Relaxed surfaces of C3Al4 (P63mc)

Miller indices refer to the conventional cell with roughly a = 3.3 Å, c = 16.6 Å. A slab's termination, or an adsorbate's site, needn't be the most stable one. Unless it was free, the lattice is the bulk crystal's, which may come from another functional.

A (0001) slab (8 Al and 6 C atoms), relaxed in r2SCAN with the first 6 atoms held:
14
Lattice="3.335 0 0 -1.6675 2.8882 0 0 0 28.7706" pbc="T T F"
Al 0 0 11.232
C 0 0 13.152
Al 1.667 0.963 13.478
Al 0 0 15.293
C 1.667 0.963 15.659
Al 1.667 0.963 17.576
Al 0 0 7.031
C 0 1.925 7.281
Al 0 1.925 9.238
C 1.667 0.963 10.24
C 0 1.925 18.567
Al 0 0 19.568
C 0 0 21.505
Al 0 1.925 21.726

A (10-10) slab (32 Al and 24 C atoms), relaxed in r2SCAN:
56
Lattice="3.335 0 0 0 16.6653 0 0 0 25.4726" pbc="T T F"
C 0 2.871 6.966
Al 0 4.802 7.07
Al 0 0.998 7.162
C 1.667 5.492 7.754
Al 1.667 2.946 7.948
C 1.667 0.158 8.031
Al 1.667 7.339 8.255
Al 0 15.655 8.734
Al 0 11.855 8.9
C 0 13.779 8.858
C 0 8.256 9.031
C 1.667 11.266 9.67
Al 1.667 4.977 9.806
Al 1.667 9.339 9.832
Al 1.667 13.562 9.817
Al 1.667 0.973 9.942
C 1.667 2.919 9.907
C 0 5.386 10.782
C 0 0.043 10.868
Al 0 3.23 10.886
Al 0 7.319 10.856
Al 1.667 11.628 11.666
C 1.667 8.36 11.781
C 1.667 13.775 11.774
Al 1.667 15.705 11.802
C 0 11.263 12.632
Al 0 5.06 12.743
Al 0 9.332 12.702
Al 0 13.392 12.73
Al 0 0.999 12.771
C 0 2.93 12.841
C 1.667 0.027 13.692
C 1.667 5.443 13.698
Al 1.667 7.372 13.671
Al 1.667 3.295 13.807
C 0 8.376 14.604
Al 0 11.563 14.587
Al 0 15.652 14.616
C 0 13.718 14.691
Al 1.667 9.306 15.53
Al 1.667 1.006 15.641
C 1.667 11.252 15.566
Al 1.667 5.229 15.656
Al 1.667 13.31 15.667
C 1.667 2.933 15.802
C 0 16.589 16.441
Al 0 3.522 16.573
C 0 5.446 16.614
Al 0 7.323 16.739
Al 1.667 15.671 17.217
C 1.667 8.491 17.441
Al 1.667 11.279 17.525
C 1.667 13.825 17.719
Al 0 9.331 18.31
Al 0 13.134 18.403
C 0 11.204 18.507

A (20-21) slab (64 Al and 48 C atoms), relaxed in r2SCAN with the first 49 atoms held:
112
Lattice="3.335 0 0 1.6675 33.4555 0 0 0 26.4994" pbc="T T F"
Al 1.667 13.091 10.907
Al 3.335 2.898 10.99
C 3.335 24.758 10.952
C 3.335 5.071 11.179
Al 3.335 27.969 11.23
Al 3.335 6.981 11.344
Al 1.667 17.346 11.276
C 1.667 19.26 11.442
C 3.335 30.142 11.418
Al 1.667 21.392 11.627
Al 3.335 32.052 11.584
Al 1.667 25.648 11.995
C 3.335 16.291 12.151
C 1.667 27.562 12.161
Al 1.667 29.694 12.346
C 1.667 7.906 12.391
Al 3.335 19.501 12.429
C 3.335 21.674 12.617
Al 3.335 0.494 12.715
Al 1.667 11.117 12.669
Al 3.335 23.584 12.783
C 3.335 2.408 12.881
C 1.667 13.289 12.857
Al 1.667 15.199 13.023
Al 3.335 4.54 13.065
Al 3.335 8.795 13.434
C 3.335 10.709 13.6
C 3.335 32.894 13.59
Al 3.335 12.841 13.785
C 1.667 24.509 13.829
Al 1.667 2.649 13.868
C 1.667 4.821 14.056
Al 1.667 27.72 14.108
Al 1.667 6.732 14.222
Al 3.335 17.097 14.153
C 3.335 19.011 14.319
C 1.667 29.892 14.296
Al 3.335 21.143 14.504
Al 1.667 31.803 14.461
Al 3.335 25.398 14.873
C 1.667 16.041 15.028
C 3.335 27.312 15.039
Al 3.335 29.444 15.223
C 3.335 7.657 15.268
Al 1.667 19.252 15.307
Al 3.335 10.867 15.546
C 1.667 21.425 15.495
Al 1.667 0.245 15.592
Al 1.667 23.335 15.66
Al 3.335 0.99 7.14
C 3.335 2.879 7.094
Al 3.335 4.793 7.384
C 1.667 0.082 7.934
Al 1.667 2.865 8.074
C 1.667 5.424 8.131
Al 1.667 28.493 8.416
C 3.335 19.472 8.528
C 1.667 25.136 8.509
C 1.667 30.422 8.507
Al 1.667 32.3 8.539
Al 3.335 17.583 8.616
Al 1.667 7.225 8.773
Al 3.335 21.396 8.791
Al 3.335 25.984 8.909
C 3.335 27.915 9.186
C 1.667 16.609 9.364
Al 1.667 19.606 9.519
Al 3.335 30.066 9.461
C 3.335 8.072 9.627
C 1.667 21.899 9.638
Al 3.335 11.562 9.826
Al 1.667 0.718 9.907
Al 1.667 23.825 9.917
C 1.667 2.675 10.015
C 3.335 13.478 9.967
Al 3.335 15.39 9.989
Al 1.667 4.747 10.141
Al 1.667 9.045 10.566
C 1.667 10.957 10.626
C 1.667 33.155 10.751
C 3.335 13 15.781
C 1.667 2.152 15.857
Al 3.335 14.937 15.855
Al 1.667 4.407 15.971
Al 1.667 8.515 16.256
C 1.667 32.573 16.343
C 1.667 10.459 16.474
C 3.335 24.279 16.624
Al 3.335 2.641 16.705
Al 1.667 12.517 16.735
C 3.335 4.552 16.955
Al 1.667 16.85 17.033
Al 3.335 27.215 16.988
Al 3.335 31.594 17.045
Al 3.335 6.415 17.267
C 1.667 18.77 17.312
C 3.335 29.703 17.338
Al 1.667 21.024 17.407
C 3.335 15.721 17.761
Al 1.667 25.097 17.816
C 1.667 27.018 17.928
Al 1.667 28.954 17.984
C 1.667 7.527 18.084
Al 3.335 19.261 18.153
Al 1.667 10.31 18.42
C 3.335 21.192 18.383
Al 1.667 14.739 18.465
Al 3.335 23.095 18.475
C 1.667 12.854 18.82
Al 3.335 8.296 19.016
C 3.335 10.153 19.385
Al 3.335 12.094 19.438

A (21-30) slab (80 Al and 60 C atoms), relaxed in r2SCAN:
140
Lattice="8.8235 0 0 0 16.6653 0 0 0 24.8362" pbc="T T F"
C 0.095 2.947 6.873
Al 0.058 4.911 7.003
Al 0.19 1.075 7.166
C 1.914 5.377 7.279
Al 1.936 3.382 7.355
C 3.771 13.758 7.545
C 1.755 0.007 7.565
Al 2.127 7.26 7.602
Al 3.72 11.776 7.608
Al 3.363 15.622 7.676
C 5.582 11.299 7.927
C 5.689 2.919 8.043
C 3.704 8.344 7.964
Al 5.699 4.864 8.13
Al 5.302 9.415 8.139
Al 5.585 13.297 8.069
C 7.522 5.496 8.247
Al 5.755 1.046 8.257
Al 7.611 3.067 8.36
Al 0.382 15.526 8.426
C 7.57 0.15 8.508
Al 7.732 7.345 8.691
C 0.526 13.678 8.695
Al 0.557 11.761 8.781
C 0.678 8.229 8.948
C 2.416 11.282 8.965
C 2.546 2.92 9.145
Al 2.442 9.329 9.139
Al 2.438 13.462 9.06
Al 2.414 0.971 9.179
Al 2.541 5.024 9.175
C 4.403 0.023 9.456
Al 4.425 3.174 9.538
C 4.438 5.39 9.488
Al 4.405 7.327 9.522
C 6.322 8.373 9.835
Al 6.261 11.527 9.795
C 6.279 13.774 9.808
Al 6.295 15.704 9.827
C 8.222 2.936 10.238
Al 8.21 5 10.207
Al 8.248 9.327 10.232
C 8.143 11.242 10.16
Al 8.149 13.432 10.214
Al 8.273 0.978 10.271
C 1.276 5.382 10.634
C 1.286 0.101 10.734
Al 1.292 3.242 10.655
Al 1.298 7.309 10.673
Al 3.105 11.611 10.855
C 3.116 13.771 10.892
C 3.16 8.345 11.018
Al 3.09 15.71 10.95
Al 5.066 5.04 11.332
Al 5.005 9.311 11.335
C 4.995 11.253 11.271
Al 5.007 13.396 11.29
Al 5.046 0.983 11.356
C 5.064 2.909 11.376
C 6.918 0.024 11.71
Al 6.966 3.229 11.723
C 6.963 5.42 11.689
Al 6.948 7.352 11.716
Al 8.791 11.59 11.999
C 8.788 13.762 12.042
Al 0.038 15.7 12.041
C 8.809 8.349 12.083
C 1.861 11.27 12.332
Al 1.904 9.34 12.381
Al 1.867 13.378 12.366
Al 1.877 1.007 12.455
C 1.92 2.937 12.504
Al 1.915 5.045 12.471
C 3.796 0.016 12.753
Al 3.814 3.258 12.838
C 3.817 5.43 12.794
Al 3.743 7.367 12.796
C 5.687 8.356 13.126
Al 5.639 11.562 13.114
C 5.642 13.753 13.148
Al 5.657 15.685 13.12
Al 7.6 0.979 13.501
Al 7.598 5.063 13.546
Al 7.559 9.316 13.48
C 7.541 11.242 13.46
Al 7.539 13.373 13.504
C 7.61 2.921 13.565
C 0.622 0.012 13.818
C 0.665 5.438 13.944
Al 0.691 7.377 13.886
Al 0.677 3.278 13.981
C 2.495 8.434 14.102
Al 2.489 11.575 14.181
C 2.505 13.715 14.202
Al 2.483 15.641 14.163
Al 4.357 0.994 14.604
Al 4.456 5.099 14.622
Al 4.332 9.311 14.565
C 4.383 11.268 14.598
Al 4.395 13.332 14.629
C 4.462 2.909 14.677
C 6.283 0.04 15.002
Al 6.344 3.194 15.041
C 6.326 5.441 15.029
Al 6.31 7.372 15.009
Al 8.18 11.507 15.298
C 8.167 13.722 15.348
Al 8.2 15.66 15.314
C 8.202 8.356 15.381
Al 1.339 0.996 15.697
Al 1.368 9.304 15.657
C 1.235 11.252 15.691
Al 1.24 13.357 15.661
Al 1.343 5.129 15.776
C 1.366 2.95 15.871
C 3.104 16.562 15.889
Al 3.225 3.428 16.055
C 3.255 5.345 16.141
Al 4.873 15.678 16.145
C 5.035 8.483 16.328
Al 3.4 7.194 16.41
Al 4.994 11.399 16.476
Al 6.849 9.379 16.579
C 5.083 13.829 16.59
Al 7.303 1.082 16.698
Al 6.906 13.197 16.706
Al 7.02 4.965 16.767
C 6.916 11.252 16.793
C 0.078 0.011 16.872
C 7.023 2.966 16.909
Al 0.062 3.444 17.228
Al 0.418 7.289 17.161
Al 1.654 15.593 17.235
C 0.011 5.425 17.291
C 2.026 8.339 17.271
Al 1.846 11.715 17.481
C 1.868 13.71 17.557
Al 3.591 9.408 17.67
Al 3.724 13.244 17.834
C 3.687 11.28 17.964
